Relaxed structures: P-43n Ag3PO4(110) on Fd-3m CoCr2O4(110)

1 cell of Ag3PO4(110) on 1 of CoCr2O4(110), with [001] along [1-10]; the film is strained by −1.9% and −1.9% in the plane and +3.1% along its normal. The learned potential PET-MAD placed the film on the substrate, for up to three pairs of terminations. DFT then relaxed up to 6 Å on each side of the interface, with the rest of the substrate held and the rest of the film rigid, and the same atoms of each slab alone.

The interface (36 Ag, 14 Co, 28 Cr, 104 O and 12 P atoms), relaxed in r2SCAN+rVV10:
194
Lattice="5.8707 0 0 0 8.3025 0 0 0 60.48" pbc="T T F"
O 2.947 0.71 6.768
O 2.936 5.435 7.153
Cr 2.939 7.324 7.194
Co 2.937 2.014 8.17
O 1.422 3.236 8.482
O 4.452 3.236 8.483
O 1.546 7.075 8.524
O 4.326 7.072 8.529
Cr 1.599 5.065 8.557
Cr 4.272 5.063 8.56
Co 0 8.095 8.78
Cr 0.003 3.056 9.746
O 0.002 5.113 9.669
O 2.934 5.313 9.93
O 2.935 0.911 10.047
Cr 2.935 7.27 10.013
O 0 1.134 10.062
Cr 1.482 1.072 11.403
Cr 4.389 1.073 11.403
O 1.306 3.016 11.384
O 4.564 3.016 11.384
Co 0 6.178 11.378
O 1.574 7.364 11.418
O 4.295 7.364 11.418
Co 2.935 4.059 11.453
O 2.935 0.947 12.737
O 0 1.129 12.737
Cr 0 3.113 12.866
Cr 2.935 7.265 12.866
O 0 5.098 12.994
O 2.935 5.28 12.994
Co 0 0 14.334
Co 2.935 2.076 14.334
O 1.339 3.204 14.334
O 4.532 3.204 14.334
Cr 1.468 5.189 14.334
Cr 4.403 5.189 14.334
O 1.596 7.174 14.334
O 4.275 7.174 14.334
O 0 5.098 15.673
O 2.935 5.28 15.673
Cr 0 3.113 15.801
Cr 2.935 7.265 15.801
O 2.935 0.947 15.93
O 0 1.129 15.93
Cr 1.468 1.038 17.269
Cr 4.403 1.038 17.269
O 1.339 3.023 17.269
O 4.532 3.023 17.269
Co 2.935 4.151 17.269
Co 0 6.227 17.269
O 1.596 7.356 17.269
O 4.275 7.356 17.269
O 2.935 0.947 18.608
O 0 1.129 18.608
Cr 0 3.113 18.737
Cr 2.935 7.265 18.737
O 0 5.098 18.865
O 2.935 5.28 18.865
Co 0 0 20.204
Co 2.935 2.076 20.204
O 1.339 3.204 20.204
O 4.532 3.204 20.204
Cr 1.468 5.189 20.204
Cr 4.403 5.189 20.204
O 1.596 7.174 20.204
O 4.275 7.174 20.204
O 0 5.098 21.544
O 2.935 5.28 21.544
Cr 0 3.113 21.672
Cr 2.935 7.265 21.672
O 2.935 0.947 21.8
O 0 1.129 21.8
Cr 1.462 1.042 23.136
Cr 4.399 1.037 23.132
O 1.317 3.008 23.14
O 4.533 3.006 23.123
Co 2.927 4.101 23.105
Co 5.869 6.206 23.149
O 1.592 7.358 23.125
O 4.271 7.354 23.14
O 2.931 0.937 24.452
O 5.858 1.104 24.498
Cr 2.916 7.279 24.577
Cr 5.84 3.078 24.676
O 2.914 5.305 24.667
O 5.854 5.079 24.755
O 4.407 3.244 25.944
O 1.357 3.228 25.966
Cr 1.511 5.068 26.001
Cr 4.311 5.12 25.987
O 1.561 7.105 26
Co 5.867 8.196 26.006
Co 2.882 2.091 26.071
O 4.23 7.176 26.105
O 2.914 5.294 27.327
O 2.568 0.868 27.49
Cr 2.842 7.298 27.476
Ag 0.776 0.73 28.589
Ag 4.516 4.632 28.686
Ag 3.883 1.99 29.084
O 0.24 3.173 29.133
O 3.304 7.219 29.3
O 5.216 0.337 30.144
P 1.105 3.221 30.421
O 2.038 4.45 30.421
O 5.294 6.118 30.364
P 4.388 7.346 30.393
O 1.959 1.921 30.458
Ag 3.986 4.008 31.378
Ag 1.456 6.37 31.596
O 0.186 3.24 31.68
O 3.657 7.508 31.742
Ag 5.474 1.063 32.538
Ag 2.465 1.128 32.558
O 3.296 3.18 33.484
Ag 4.144 6.128 33.495
O 0.382 7.305 33.452
Ag 1.219 4.196 33.587
O 2.148 0.278 34.706
O 5.079 1.895 34.711
P 4.197 3.166 34.739
P 1.259 7.314 34.732
O 5.085 4.433 34.763
O 2.142 6.043 34.763
Ag 4.152 0.033 35.87
Ag 1.223 2.149 35.857
O 3.311 3.154 36.008
O 0.371 7.33 36
Ag 2.725 5.246 36.916
Ag 5.66 5.239 36.919
O 0.373 3.148 37.824
O 3.309 7.331 37.833
Ag 1.218 0.034 37.959
Ag 4.153 2.146 37.974
O 5.085 0.281 39.124
O 2.142 1.892 39.124
P 1.259 3.163 39.093
O 2.148 4.429 39.067
O 5.079 6.046 39.073
P 4.197 7.317 39.101
Ag 4.152 4.184 40.231
Ag 1.223 6.3 40.218
O 0.371 3.178 40.361
O 3.311 7.305 40.37
Ag 2.725 1.095 41.277
Ag 5.66 1.088 41.28
O 3.309 3.18 42.195
O 0.373 7.3 42.186
Ag 1.218 4.185 42.321
Ag 4.153 6.297 42.335
O 2.148 0.278 43.429
O 5.079 1.895 43.434
P 4.197 3.166 43.462
O 5.085 4.433 43.486
O 2.142 6.043 43.486
P 1.259 7.314 43.455
Ag 4.152 0.033 44.593
Ag 1.223 2.149 44.58
O 3.311 3.154 44.731
O 0.371 7.33 44.723
Ag 2.725 5.246 45.639
Ag 5.66 5.239 45.642
O 0.373 3.148 46.547
O 3.309 7.331 46.556
Ag 1.218 0.034 46.682
Ag 4.153 2.146 46.697
O 5.085 0.281 47.847
O 2.142 1.892 47.847
P 1.259 3.163 47.816
O 2.148 4.429 47.79
O 5.079 6.046 47.796
P 4.197 7.317 47.824
Ag 4.119 4.021 48.897
Ag 1.143 6.421 48.95
O 0.389 3.188 49.109
O 3.277 7.302 49.084
Ag 3.142 0.934 50.109
Ag 0.243 1.169 50.106
Ag 4.079 6.147 50.824
O 3.392 2.895 50.946
Ag 1.506 4.415 50.884
O 0.355 7.43 50.971
O 5.157 4.471 51.817
P 4.31 3.231 52.174
O 5.267 2.049 52.438
O 1.948 6.062 52.395
P 1.046 7.316 52.383
O 1.923 0.278 52.576
Ag 4.042 0.085 52.874
Ag 1.43 2.611 53.058
O 3.404 3.52 53.39
O 5.828 7.234 53.47
Ag 3.967 5.783 53.675

The strained slab of P-43n Ag3PO4(110) alone (36 Ag, 48 O and 12 P atoms), relaxed in r2SCAN+rVV10:
96
Lattice="5.8707 0 0 0 8.3025 0 0 0 38.4" pbc="T T F"
Ag 4.021 4.69 6.778
O 0.004 3.241 7.003
O 3.44 6.964 7.084
Ag 1.457 7.892 7.394
Ag 4.082 2.088 7.627
O 1.961 1.905 7.902
O 5.293 0.117 8.066
P 1.084 3.169 8.1
O 1.986 4.422 8.095
P 4.321 7.248 8.318
O 5.142 5.995 8.69
O 0.385 3.052 9.505
O 3.39 7.596 9.532
Ag 4.075 4.29 9.633
Ag 1.499 6.083 9.573
Ag 0.227 1.018 10.38
Ag 3.137 1.245 10.377
O 3.271 3.179 11.402
O 0.384 7.289 11.363
Ag 1.139 4.08 11.514
Ag 4.117 6.427 11.571
O 2.145 0.276 12.628
O 5.077 1.892 12.634
P 4.194 3.163 12.662
O 5.082 4.43 12.685
O 2.139 6.041 12.685
P 1.256 7.312 12.654
Ag 4.149 0.031 13.792
Ag 1.22 2.146 13.779
O 3.309 3.151 13.931
O 0.369 7.327 13.922
Ag 2.723 5.244 14.838
Ag 5.658 5.237 14.841
O 0.371 3.146 15.747
O 3.306 7.328 15.755
Ag 1.215 0.032 15.882
Ag 4.15 2.143 15.896
O 5.082 0.279 17.047
O 2.139 1.89 17.047
P 1.256 3.16 17.016
O 2.145 4.427 16.989
O 5.077 6.043 16.995
P 4.194 7.314 17.023
Ag 1.22 6.297 18.14
Ag 4.149 4.182 18.153
O 0.369 3.176 18.284
O 3.309 7.302 18.292
Ag 2.723 1.093 19.2
Ag 5.658 1.085 19.203
O 3.306 3.177 20.117
O 0.371 7.297 20.108
Ag 1.215 4.183 20.243
Ag 4.15 6.295 20.257
O 2.145 0.276 21.351
O 5.077 1.892 21.357
P 4.194 3.163 21.384
O 5.082 4.43 21.408
O 2.139 6.041 21.408
P 1.256 7.312 21.377
Ag 4.149 0.031 22.515
Ag 1.22 2.146 22.502
O 0.369 7.327 22.645
O 3.309 3.151 22.654
Ag 2.723 5.244 23.561
Ag 5.658 5.237 23.564
O 0.371 3.146 24.47
O 3.306 7.328 24.479
Ag 1.215 0.032 24.605
Ag 4.15 2.143 24.619
P 1.256 3.16 25.739
O 2.145 4.427 25.712
O 5.077 6.043 25.718
P 4.194 7.314 25.746
O 5.082 0.279 25.77
O 2.139 1.89 25.77
Ag 4.117 4.018 26.819
Ag 1.14 6.419 26.872
O 0.387 3.185 27.031
O 3.275 7.3 27.007
Ag 3.14 0.932 28.031
Ag 0.24 1.166 28.028
Ag 4.076 6.144 28.746
Ag 1.503 4.413 28.807
O 3.39 2.893 28.869
O 0.353 7.427 28.893
O 5.154 4.468 29.739
P 4.308 3.228 30.097
O 1.945 6.06 30.318
P 1.044 7.314 30.306
O 5.264 2.046 30.36
O 1.921 0.276 30.498
Ag 4.04 0.082 30.796
Ag 1.427 2.609 30.98
O 3.402 3.517 31.312
O 5.825 7.231 31.392
Ag 3.965 5.78 31.597
